Relaxed surfaces of TiSO5 (Pnma)

Miller indices refer to the conventional cell with roughly a = 7.2 Å, b = 6.3 Å, c = 7.2 Å. A slab's termination, or an adsorbate's site, needn't be the most stable one. Unless it was free, the lattice is the bulk crystal's, which may come from another functional.

A (101) slab (60 O, 12 S and 12 Ti atoms), relaxed in r2SCAN:
84
Lattice="6.401 0 0 0 10.3099 0 0 0 30.7247" pbc="T T F"
O 4.801 1.214 6.582
Ti 4.801 0.809 8.128
O 0.402 0.279 8.212
O 2.799 0.279 8.212
O 1.6 8.591 8.742
O 1.6 3.359 8.784
S 1.6 10.084 8.872
O 4.801 2.346 9.2
O 3.608 6.969 9.567
O 5.993 6.969 9.567
O 4.801 4.918 9.918
Ti 1.6 7.062 9.956
O 4.801 9.907 10.065
S 1.6 3.686 10.168
S 4.801 6.36 10.183
O 1.6 0.157 10.308
O 1.6 5.189 10.4
Ti 4.801 3.067 10.775
O 0.408 3.186 10.913
O 2.793 3.186 10.913
O 1.6 7.848 11.396
S 4.801 10.198 11.489
O 4.801 6.652 11.642
O 4.801 1.362 11.756
O 3.612 9.617 12.143
O 5.989 9.617 12.143
Ti 1.6 9.831 12.24
O 4.801 4.108 12.531
O 1.6 0.988 13.043
Ti 4.801 5.594 13.338
O 0.418 5.744 13.454
O 2.782 5.744 13.454
O 1.6 3.674 13.824
O 1.6 8.751 13.935
S 1.6 5.134 14.07
O 4.801 7.408 14.36
O 3.618 1.857 14.723
O 5.984 1.857 14.723
Ti 1.6 1.99 14.899
O 4.801 10.1 15.029
O 4.801 4.793 15.206
S 4.801 1.238 15.331
S 1.6 8.99 15.394
O 1.6 5.436 15.519
O 1.6 0.128 15.696
Ti 4.801 8.238 15.826
O 0.417 8.371 16.002
O 2.783 8.371 16.002
O 1.6 2.82 16.365
S 4.801 5.094 16.654
O 4.801 1.477 16.79
O 4.801 6.554 16.9
O 3.619 4.484 17.271
O 5.983 4.484 17.271
Ti 1.6 4.635 17.387
O 4.801 9.24 17.681
O 1.6 6.121 18.194
Ti 4.801 0.397 18.485
O 0.412 0.611 18.582
O 2.789 0.611 18.582
O 1.6 8.866 18.969
O 1.6 3.576 19.083
S 1.6 0.03 19.236
O 4.801 2.38 19.329
O 3.608 7.042 19.811
O 5.993 7.042 19.811
Ti 1.6 7.161 19.95
O 4.801 5.039 20.325
O 4.801 10.071 20.416
S 1.6 3.868 20.541
S 4.801 6.542 20.556
O 1.6 0.321 20.659
Ti 4.801 3.167 20.768
O 1.6 5.31 20.806
O 0.408 3.259 21.158
O 2.793 3.259 21.158
O 1.6 7.882 21.524
S 4.801 0.144 21.853
O 4.801 6.869 21.941
O 4.801 1.637 21.983
O 3.602 9.949 22.513
O 5.999 9.949 22.513
Ti 1.6 9.419 22.597
O 1.6 9.015 24.143

A (011) slab (60 O, 12 S and 12 Ti atoms), relaxed in r2SCAN:
84
Lattice="7.2613 0 0 0 9.7232 0 0 0 30.8855" pbc="T T F"
O 6.422 2.851 7.377
O 4.47 7.713 7.377
S 6.377 2.593 8.764
S 4.514 7.455 8.764
O 6.339 1.141 9.088
O 4.552 6.002 9.088
O 5.149 3.198 9.418
O 5.743 8.06 9.418
O 0.333 3.124 9.487
O 3.298 7.985 9.487
O 2.626 4.403 10.222
O 1.005 9.264 10.222
Ti 4.74 4.704 10.538
Ti 6.152 9.565 10.538
O 4.496 0.216 10.829
Ti 1.036 4.378 10.791
O 6.396 5.077 10.829
Ti 2.595 9.239 10.791
O 6.956 1.211 11.895
O 3.935 6.073 11.895
O 2.145 1.055 12.056
O 4.497 3.349 12.125
O 1.486 5.916 12.056
O 6.394 8.211 12.125
O 1.035 3.165 12.269
O 2.596 8.027 12.269
S 0.915 1.708 12.542
S 2.715 6.57 12.542
S 4.545 3.17 13.575
S 6.347 8.031 13.575
O 4.617 1.733 13.875
O 6.275 6.595 13.875
O 0.8 1.599 13.994
O 2.83 6.46 13.994
O 5.757 3.839 14.114
O 5.135 8.7 14.114
O 3.313 3.708 14.195
O 0.317 8.57 14.195
O 0.932 4.833 15.059
O 2.699 9.695 15.059
Ti 4.719 0.422 15.418
Ti 6.173 5.284 15.418
Ti 1.088 0.226 15.467
Ti 2.542 5.087 15.467
O 6.33 0.676 15.827
O 4.562 5.537 15.827
O 3.948 1.801 16.691
O 6.944 6.662 16.691
O 1.505 1.671 16.771
O 2.126 6.532 16.771
O 6.461 3.91 16.892
O 4.431 8.772 16.892
O 2.644 3.776 17.01
O 0.986 8.638 17.01
S 2.717 2.339 17.31
S 0.914 7.201 17.31
S 6.346 3.801 18.344
S 4.546 8.662 18.344
O 6.226 2.344 18.617
O 4.666 7.205 18.617
O 2.764 2.16 18.76
O 5.116 4.455 18.829
O 0.867 7.022 18.76
O 5.776 9.316 18.829
O 0.305 4.298 18.99
O 3.326 9.16 18.99
O 0.865 0.432 20.056
Ti 6.226 1.132 20.095
O 2.766 5.293 20.056
Ti 4.666 5.993 20.095
Ti 2.522 0.806 20.347
Ti 1.109 5.667 20.347
O 4.635 1.107 20.663
O 6.257 5.968 20.663
O 6.928 2.386 21.399
O 3.963 7.247 21.399
O 2.112 2.311 21.468
O 1.518 7.172 21.468
O 0.922 4.369 21.798
O 2.709 9.23 21.798
S 0.884 2.916 22.121
S 2.747 7.778 22.121
O 0.839 2.658 23.508
O 2.791 7.52 23.508

A (102) slab (80 O, 16 S and 16 Ti atoms), relaxed in r2SCAN:
112
Lattice="6.401 0 0 0 16.2626 0 0 0 30.1629" pbc="T T F"
O 4.795 9.942 6.321
O 4.739 15.826 7.105
Ti 4.797 10.014 7.918
O 0.4 9.529 8.139
O 2.791 9.532 8.142
S 4.765 15.321 8.419
O 4.8 11.815 8.469
O 5.929 14.375 8.731
O 3.613 14.369 8.771
S 1.595 9.242 8.929
O 1.596 7.788 9.268
O 4.781 0.139 9.463
Ti 4.785 13.088 9.668
O 4.797 9.456 10.1
O 1.593 10.066 10.168
O 5.988 6.437 10.543
O 3.599 6.438 10.551
O 1.609 2.957 10.835
Ti 1.592 6.685 10.906
O 4.775 11.68 11.128
O 4.823 14.339 11.186
S 4.796 6.038 11.318
S 4.789 10.2 11.351
Ti 4.805 16.069 11.412
O 0.42 16.241 11.447
O 2.788 16.218 11.448
O 4.796 4.577 11.485
O 4.796 1.781 11.758
O 1.591 5.102 11.989
O 1.588 7.903 12.003
S 1.6 3.58 12.114
O 3.605 9.838 12.155
O 5.978 9.859 12.158
Ti 1.592 10.039 12.211
S 1.6 15.868 12.229
O 1.602 11.684 12.51
O 1.588 14.4 12.459
O 4.803 6.746 12.621
Ti 4.799 3.077 12.862
O 0.409 3.261 12.949
O 2.789 3.276 12.958
O 4.807 15.894 13.438
O 1.605 0.35 13.505
O 3.619 12.997 13.886
O 5.985 12.979 13.889
Ti 1.6 13.174 14.024
O 1.598 9.513 14.142
O 4.81 4.615 14.268
O 4.802 1.853 14.45
Ti 4.81 6.263 14.575
O 0.425 6.461 14.631
O 2.791 6.458 14.629
S 4.798 12.576 14.646
S 4.804 0.396 14.705
O 4.787 11.104 14.785
O 4.808 8.331 14.961
O 1.599 14.411 15.155
O 1.616 11.639 15.332
S 1.608 6.084 15.412
O 3.622 0.018 15.486
O 5.988 0.022 15.487
Ti 1.604 0.217 15.541
S 1.605 10.166 15.47
O 1.607 4.628 15.668
O 1.605 1.865 15.85
O 4.803 13.229 15.975
Ti 4.804 9.568 16.092
O 2.785 9.745 16.229
O 0.419 9.764 16.229
O 4.809 6.131 16.612
O 1.61 6.85 16.678
O 3.623 3.208 17.161
O 6.003 3.216 17.171
Ti 1.613 3.404 17.255
O 1.611 15.996 17.496
O 4.802 11.059 17.606
O 4.813 8.343 17.657
S 4.811 6.875 17.887
Ti 4.809 12.704 17.905
S 4.811 2.899 18.004
O 0.423 12.888 17.959
O 2.796 12.9 17.961
O 4.814 1.376 18.124
O 4.816 14.839 18.112
O 1.616 4.699 18.359
O 1.619 1.903 18.632
O 3.628 6.516 18.671
O 5.995 6.512 18.668
Ti 1.611 6.674 18.704
S 1.616 0.442 18.799
S 1.611 12.543 18.766
O 1.611 8.404 18.931
O 1.617 11.063 18.989
Ti 4.818 16.057 19.21
O 4.804 3.516 19.286
O 0.422 0.045 19.571
O 2.812 0.041 19.568
O 4.808 12.677 19.949
O 1.606 13.288 20.017
Ti 1.624 9.655 20.449
O 1.616 6.341 20.653
O 4.82 14.954 20.848
S 4.812 13.501 21.187
O 0.468 8.374 21.373
O 2.785 8.368 21.36
O 1.625 10.928 21.648
S 1.626 7.421 21.699
O 3.615 13.219 21.976
O 6.006 13.205 21.977
Ti 1.612 12.729 22.198
O 1.632 6.917 23.012
O 1.612 12.802 23.796
